Relaxed structures: Pnma PtSi(101) on I4/mcm CuAl2(110)

4 cells of PtSi(101) on 6 of CuAl2(110), with [10-1] along [1-13]; the film is strained by +2.7% and +0.7% in the plane and −1.2% along its normal. The learned potential PET-MAD placed the film on the substrate, for up to three pairs of terminations. DFT then relaxed up to 6 Å on each side of the interface, with the rest of the substrate held and the rest of the film rigid, and the same atoms of each slab alone.

The interface (72 Al, 36 Cu, 48 Pt and 48 Si atoms), relaxed in r2SCAN+rVV10:
204
Lattice="7.1868 4.2355 0 -7.1868 12.7066 0 0 0 38.4" pbc="T T F"
Al -0.003 2.121 7.652
Al -2.399 6.357 7.652
Al 2.392 6.357 7.652
Al -4.795 10.592 7.652
Al -0.003 10.592 7.652
Al -2.399 14.828 7.652
Cu -1.198 4.237 8.09
Cu 1.199 4.236 8.087
Cu 3.593 4.237 8.09
Cu 5.99 4.236 8.087
Cu -3.594 8.473 8.09
Cu -1.197 8.471 8.087
Cu 1.197 8.473 8.09
Cu 3.594 8.471 8.087
Cu -5.989 12.709 8.09
Cu -3.593 12.707 8.087
Cu -1.198 12.709 8.09
Cu 1.199 12.707 8.087
Al 2.395 2.119 8.8
Al 0 6.355 8.8
Al 4.791 6.355 8.8
Al -2.396 10.59 8.8
Al 2.395 10.59 8.8
Al 0 14.826 8.8
Al -0.001 0.754 10.193
Al -0.002 3.489 10.191
Al 4.79 3.489 10.191
Al -2.397 4.99 10.193
Al 2.394 4.99 10.193
Al -2.397 7.725 10.191
Al 2.394 7.725 10.191
Al -4.792 9.226 10.193
Al -0.001 9.226 10.193
Al -4.793 11.96 10.191
Al -0.002 11.96 10.191
Al -2.397 13.461 10.193
Al 2.396 2.118 11.526
Al 0 6.354 11.526
Al 4.792 6.354 11.526
Al -2.395 10.589 11.526
Al 2.396 10.589 11.526
Al 0 14.825 11.526
Cu -1.198 4.236 12.278
Cu 1.198 4.236 12.278
Cu 3.593 4.236 12.278
Cu 5.989 4.236 12.278
Cu -3.593 8.471 12.278
Cu -1.198 8.471 12.278
Cu 1.198 8.471 12.278
Cu 3.593 8.471 12.278
Cu -5.989 12.707 12.278
Cu -3.593 12.707 12.278
Cu -1.198 12.707 12.278
Cu 1.198 12.707 12.278
Al 0 2.118 13.048
Al -2.396 6.353 13.048
Al 2.396 6.353 13.048
Al -4.791 10.589 13.048
Al 0 10.589 13.048
Al -2.396 14.824 13.048
Al 2.388 11.869 14.346
Al -0.003 13.535 14.345
Al 2.373 3.506 14.426
Al -0.032 4.995 14.407
Al 4.757 5.025 14.417
Al -0.02 7.669 14.393
Al 4.746 7.69 14.405
Al -2.406 9.206 14.396
Al 2.368 9.178 14.434
Al -2.411 11.904 14.37
Al -4.799 13.545 14.367
Al -0.043 16.211 14.401
Al -4.829 10.629 15.698
Al 0.053 10.557 15.72
Al -0.068 2.117 15.77
Al -2.495 6.293 15.775
Al 2.301 6.341 15.816
Al -2.438 14.888 15.826
Cu -1.165 12.702 16.423
Cu 1.206 12.717 16.369
Cu -3.596 12.785 16.431
Cu 1.15 4.226 16.53
Cu -1.268 4.273 16.499
Cu 5.948 4.255 16.519
Cu -3.628 8.39 16.477
Cu -1.228 8.374 16.5
Cu -5.985 12.738 16.471
Cu 3.558 4.296 16.604
Cu 1.142 8.422 16.562
Cu 3.522 8.416 16.572
Al -2.421 10.602 17.052
Al -0.014 14.867 17.383
Al 4.675 6.325 17.639
Al 2.401 2.142 17.67
Al -0.054 6.334 17.685
Al 2.402 10.58 17.652
Al -4.861 9.39 18.343
Al -0.118 3.218 18.354
Al -0.027 9.508 18.388
Al -2.271 13.528 18.434
Al 0.027 0.671 18.542
Al -4.591 11.925 18.512
Al -2.343 4.739 18.646
Al -2.509 8.098 18.624
Al 0.077 12.112 18.57
Al 4.817 3.429 18.727
Al 2.249 4.879 18.655
Al 2.286 7.875 18.741
Pt 5.299 6.816 20.244
Pt 2.606 2.957 20.31
Pt 0.822 6.267 20.252
Pt 3.239 9.854 20.281
Si -1.58 6.775 20.521
Pt -1.277 9.28 20.495
Si -3.614 10.004 20.528
Pt -3.037 12.385 20.499
Si -5.356 13.318 20.539
Pt -0.437 16.152 20.472
Pt 1.39 12.945 20.554
Si 0.298 3.871 20.675
Si 1.159 8.685 21.03
Si 3.24 5.523 21.06
Si -2.379 14.832 21.132
Si -0.677 11.736 21.167
Si 5.754 5.022 21.915
Si 4.011 8.146 21.863
Si 2.14 11.215 21.964
Si 0.281 14.447 21.987
Si 1.615 2.466 22.608
Si -0.16 5.665 22.608
Si -2.104 8.771 22.716
Si -3.892 11.926 22.717
Pt -0.733 3.216 22.811
Pt 3.697 3.729 22.822
Pt -2.548 6.331 22.784
Pt 1.938 6.921 22.756
Pt -6.175 12.763 22.831
Pt -4.433 9.522 22.877
Pt 0.05 10.025 22.857
Pt -1.763 13.183 22.898
Pt 5.748 4.98 24.329
Pt 3.976 8.108 24.308
Pt 2.175 11.25 24.346
Pt 1.313 4.471 24.388
Pt -0.488 7.604 24.387
Pt -2.309 10.771 24.408
Pt -4.097 13.991 24.403
Pt 0.337 14.496 24.361
Si 3.41 5.705 24.518
Si 1.628 8.842 24.521
Si -0.179 12.028 24.534
Si -1.992 15.252 24.527
Si -0.797 3.177 25.213
Si -2.594 6.354 25.213
Si -4.391 9.53 25.213
Si -6.188 12.707 25.213
Si 1.907 2.687 25.961
Si 0.11 5.864 25.961
Si -1.687 9.041 25.961
Si -3.483 12.217 25.961
Si 4.894 4.445 26.68
Si 3.098 7.622 26.68
Si 1.301 10.799 26.68
Si -0.496 13.975 26.68
Pt -0.169 1.434 26.782
Pt -1.966 4.611 26.782
Pt 2.552 5.201 26.839
Pt -3.763 7.787 26.782
Pt 0.755 8.378 26.839
Pt -5.559 10.964 26.782
Pt -1.042 11.554 26.839
Pt -2.838 14.731 26.839
Pt 1.876 2.68 28.312
Pt 0.079 5.856 28.312
Pt 4.648 6.431 28.349
Pt -1.717 9.033 28.312
Pt 2.851 9.608 28.349
Pt -3.514 12.21 28.312
Pt 1.055 12.785 28.349
Pt -0.742 15.961 28.349
Si -0.4 3.474 28.554
Si -2.196 6.651 28.554
Si -3.993 9.827 28.554
Si -5.79 13.004 28.554
Si 2.638 5.268 29.266
Si 0.842 8.445 29.266
Si -0.955 11.621 29.266
Si -2.752 14.798 29.266
Si 5.34 4.745 30.163
Si 3.543 7.921 30.163
Si 1.746 11.098 30.163
Si -0.05 14.275 30.163
Pt -1.175 3.085 30.694
Pt 3.253 3.52 30.653
Pt -2.972 6.262 30.694
Pt 1.456 6.697 30.653
Pt -4.768 9.439 30.694
Pt -0.341 9.874 30.653
Pt -6.565 12.615 30.694
Pt -2.137 13.05 30.653
Si 1.112 2.274 30.776
Si -0.684 5.451 30.776
Si -2.481 8.628 30.776
Si -4.278 11.804 30.776

The strained slab of Pnma PtSi(101) alone (48 Pt and 48 Si atoms), relaxed in r2SCAN+rVV10:
96
Lattice="7.1868 4.2355 0 -7.1868 12.7066 0 0 0 24" pbc="T T F"
Si 0.082 3.496 6.795
Si -1.7 6.685 6.802
Si -3.512 9.849 6.794
Si -5.293 13.038 6.802
Pt 2.34 2.65 6.868
Pt 0.55 5.802 6.866
Pt -1.253 9.004 6.868
Pt -3.043 12.155 6.866
Pt 5.1 6.588 6.992
Pt 3.309 9.772 6.994
Pt 1.506 12.941 6.991
Pt -0.284 16.125 6.994
Si 2.992 5.422 7.475
Si 1.196 8.604 7.476
Si -0.601 11.775 7.475
Si -2.398 14.958 7.476
Si 5.664 4.815 8.355
Si 3.866 7.992 8.352
Si 2.07 11.168 8.355
Si 0.272 14.345 8.352
Si 1.536 2.424 9.035
Si -0.261 5.598 9.034
Si -2.058 8.777 9.035
Si -3.854 11.951 9.034
Pt -0.728 3.231 9.29
Pt 3.611 3.717 9.257
Pt -2.522 6.409 9.29
Pt 1.812 6.894 9.251
Pt -4.321 9.584 9.29
Pt 0.018 10.07 9.257
Pt -6.115 12.763 9.29
Pt -1.782 13.247 9.251
Pt 1.297 4.463 10.843
Pt 5.773 4.922 10.767
Pt -0.5 7.639 10.844
Pt 3.976 8.099 10.765
Pt -2.297 10.816 10.843
Pt 2.18 11.275 10.767
Pt -4.093 13.992 10.844
Pt 0.382 14.452 10.765
Si 3.421 5.681 10.925
Si 1.625 8.856 10.925
Si -0.172 12.034 10.925
Si -1.968 15.209 10.925
Si -0.806 3.178 11.627
Si -2.603 6.354 11.627
Si -4.4 9.531 11.627
Si -6.196 12.707 11.627
Si 1.898 2.688 12.375
Si 0.101 5.864 12.375
Si -1.695 9.041 12.375
Si -3.492 12.218 12.375
Si 4.886 4.446 13.094
Si 3.089 7.622 13.094
Si 1.292 10.799 13.094
Si -0.504 13.976 13.094
Pt -0.178 1.434 13.196
Pt -1.975 4.611 13.196
Pt -3.771 7.788 13.196
Pt -5.568 10.964 13.196
Pt 2.543 5.202 13.253
Pt 0.746 8.378 13.253
Pt -1.05 11.555 13.253
Pt -2.847 14.731 13.253
Pt 1.867 2.68 14.726
Pt 0.071 5.857 14.726
Pt -1.726 9.033 14.726
Pt -3.523 12.21 14.726
Pt 4.639 6.432 14.763
Pt 2.843 9.609 14.763
Pt 1.046 12.785 14.763
Pt -0.751 15.962 14.763
Si -0.408 3.474 14.968
Si -2.205 6.651 14.968
Si -4.002 9.828 14.968
Si -5.798 13.004 14.968
Si 2.63 5.269 15.68
Si 0.833 8.445 15.68
Si -0.964 11.622 15.68
Si -2.76 14.799 15.68
Si 5.331 4.745 16.577
Si 3.534 7.922 16.577
Si 1.738 11.098 16.577
Si -0.059 14.275 16.577
Pt -1.184 3.086 17.108
Pt 3.244 3.521 17.067
Pt -2.981 6.263 17.108
Pt 1.447 6.697 17.067
Pt -4.777 9.439 17.108
Pt -0.349 9.874 17.067
Pt -6.574 12.616 17.108
Pt -2.146 13.051 17.067
Si 1.104 2.275 17.19
Si -0.693 5.452 17.19
Si -2.49 8.628 17.19
Si -4.287 11.805 17.19

The interface (72 Al, 36 Cu, 48 Pt and 48 Si atoms), relaxed in r2SCAN+rVV10:
204
Lattice="7.1868 4.2355 0 -7.1868 12.7066 0 0 0 38.4" pbc="T T F"
Al -0.008 0.748 7.646
Al -0.005 3.498 7.644
Al 4.786 3.498 7.644
Al -2.404 4.984 7.646
Al 2.387 4.984 7.646
Al -2.401 7.733 7.644
Al 2.391 7.733 7.644
Al -4.799 9.219 7.646
Al -0.008 9.219 7.646
Al -4.796 11.969 7.644
Al -0.005 11.969 7.644
Al -2.404 13.455 7.646
Al 2.391 2.121 8.895
Al -0.004 6.357 8.895
Al 4.787 6.357 8.895
Al -2.4 10.592 8.895
Al 2.391 10.592 8.895
Al -0.004 14.828 8.895
Cu -1.201 4.241 9.78
Cu 1.194 4.24 9.783
Cu 3.59 4.241 9.78
Cu 5.985 4.24 9.783
Cu -3.597 8.476 9.78
Cu -1.202 8.476 9.783
Cu 1.195 8.476 9.78
Cu 3.589 8.476 9.783
Cu -5.992 12.712 9.78
Cu -3.598 12.712 9.783
Cu -1.201 12.712 9.78
Cu 1.194 12.712 9.783
Al -0.005 2.123 10.483
Al -2.401 6.359 10.483
Al 2.39 6.359 10.483
Al -4.797 10.594 10.483
Al -0.005 10.594 10.483
Al -2.401 14.83 10.483
Al 2.393 3.469 11.877
Al -0.003 5.017 11.879
Al 4.788 5.017 11.879
Al -0.002 7.705 11.877
Al 4.789 7.705 11.877
Al -2.399 9.252 11.879
Al 2.392 9.252 11.879
Al -2.398 11.94 11.877
Al 2.393 11.94 11.877
Al -4.794 13.488 11.879
Al -0.003 13.488 11.879
Al -0.002 16.175 11.877
Al 0 2.118 13.203
Al -2.396 6.353 13.203
Al 2.396 6.353 13.203
Al -4.791 10.589 13.203
Al 0 10.589 13.203
Al -2.396 14.824 13.203
Cu -1.185 4.22 13.999
Cu 1.213 4.248 13.998
Cu 3.597 4.25 13.991
Cu 5.98 4.253 13.99
Cu -3.596 8.441 14.021
Cu -1.191 8.474 14.011
Cu 1.217 8.473 14.024
Cu 3.612 8.48 14.026
Cu -6.005 12.704 13.973
Cu -3.614 12.707 13.976
Cu -1.209 12.697 13.987
Cu 1.196 12.684 13.999
Al -0.009 6.35 14.633
Al 2.379 2.123 14.708
Al -2.414 10.583 14.706
Al -0.013 14.822 14.686
Al 4.792 6.363 14.781
Al 2.391 10.575 14.809
Al -0.012 0.772 16.088
Al 4.795 3.445 16.08
Al 0.082 3.467 16.116
Al -2.311 4.946 16.139
Al 2.449 5.08 16.109
Al -4.798 9.198 16.11
Al -4.829 11.907 16.066
Al -0.058 11.945 16.11
Al -2.433 13.469 16.067
Al -2.369 7.735 16.156
Al 2.484 7.811 16.23
Al 0.056 9.232 16.151
Al 0.216 6.454 17.244
Al -0.087 14.831 17.344
Al 2.378 2.117 17.39
Al -2.452 10.57 17.357
Al 4.817 6.323 17.484
Al 2.404 10.543 17.537
Cu 3.606 4.179 18.137
Cu -3.634 12.688 18.128
Cu 1.151 12.737 18.142
Cu 5.981 4.205 18.171
Cu 1.258 4.266 18.202
Cu -1.141 8.497 18.24
Cu -6.012 12.704 18.162
Cu -1.266 12.766 18.238
Cu -1.09 4.123 18.251
Cu -3.611 8.415 18.397
Cu 3.688 8.429 18.377
Al -2.226 6.279 18.472
Al -4.879 10.612 18.6
Al -0.018 10.686 18.598
Cu 1.284 8.535 18.722
Al -2.434 14.867 18.846
Al 0.087 2.001 18.951
Al 2.583 6.282 18.985
Pt 0.068 6.287 19.748
Pt 5.069 6.914 20.323
Pt 2.33 3.288 20.424
Pt 3.3 10.237 20.378
Si -5.131 13.561 20.424
Si 0.027 4.063 20.547
Pt -2.779 12.919 20.545
Pt -0.13 16.629 20.535
Pt -1.017 9.633 20.611
Si -3.288 10.489 20.649
Pt 1.726 13.383 20.57
Si -1.834 7.402 20.677
Si -0.393 12.157 20.94
Si 1.343 8.96 21.198
Si 3.154 5.681 21.349
Si -2.104 15.325 21.313
Si 4.003 8.453 21.902
Si 5.818 5.328 21.981
Si 2.204 11.581 22.016
Si 0.518 14.836 21.989
Si -0.136 6.034 22.381
Si 1.626 2.815 22.673
Si -3.702 12.368 22.708
Pt 1.928 7.189 22.805
Si -1.936 9.13 22.798
Pt -0.691 3.649 22.859
Pt 3.806 3.943 22.879
Pt -2.503 6.685 22.892
Pt -4.237 9.96 22.924
Pt 0.204 10.434 22.941
Pt -6.02 13.129 22.905
Pt -1.519 13.546 22.92
Pt 1.454 4.771 24.445
Pt 5.859 5.349 24.376
Pt -0.387 7.973 24.44
Pt 4.036 8.475 24.368
Pt 2.288 11.654 24.403
Pt 0.496 14.855 24.399
Pt -2.164 11.148 24.458
Pt -3.95 14.305 24.454
Si 3.522 6.061 24.576
Si 1.721 9.211 24.576
Si -0.042 12.405 24.593
Si -1.839 15.583 24.589
Si -0.671 3.527 25.262
Si -2.467 6.703 25.262
Si -4.264 9.88 25.262
Si -6.061 13.056 25.262
Si 2.034 3.037 26.011
Si 0.237 6.214 26.011
Si -1.56 9.39 26.011
Si -3.357 12.567 26.011
Si 5.021 4.795 26.73
Si 3.224 7.972 26.73
Si 1.428 11.148 26.73
Si -0.369 14.325 26.73
Pt -0.043 1.783 26.832
Pt -1.839 4.96 26.832
Pt -3.636 8.137 26.832
Pt -5.433 11.313 26.832
Pt 2.679 5.551 26.889
Pt 0.882 8.727 26.889
Pt -0.915 11.904 26.889
Pt -2.712 15.081 26.889
Pt 2.003 3.029 28.362
Pt 0.206 6.206 28.362
Pt 4.775 6.781 28.398
Pt -1.591 9.383 28.362
Pt 2.978 9.958 28.398
Pt -3.387 12.559 28.362
Pt 1.181 13.134 28.398
Pt -0.615 16.311 28.398
Si -0.273 3.824 28.604
Si -2.07 7 28.604
Si -3.866 10.177 28.604
Si -5.663 13.353 28.604
Si 2.765 5.618 29.316
Si 0.968 8.794 29.316
Si -0.828 11.971 29.316
Si -2.625 15.148 29.316
Si 5.467 5.094 30.213
Si 3.67 8.271 30.213
Si 1.873 11.448 30.213
Si 0.077 14.624 30.213
Pt -1.048 3.435 30.744
Pt 3.38 3.87 30.703
Pt -2.845 6.612 30.744
Pt 1.583 7.047 30.703
Pt -4.642 9.788 30.744
Pt -0.214 10.223 30.703
Pt -6.438 12.965 30.744
Pt -2.011 13.4 30.703
Si 1.239 2.624 30.826
Si -0.558 5.801 30.826
Si -2.354 8.977 30.826
Si -4.151 12.154 30.826
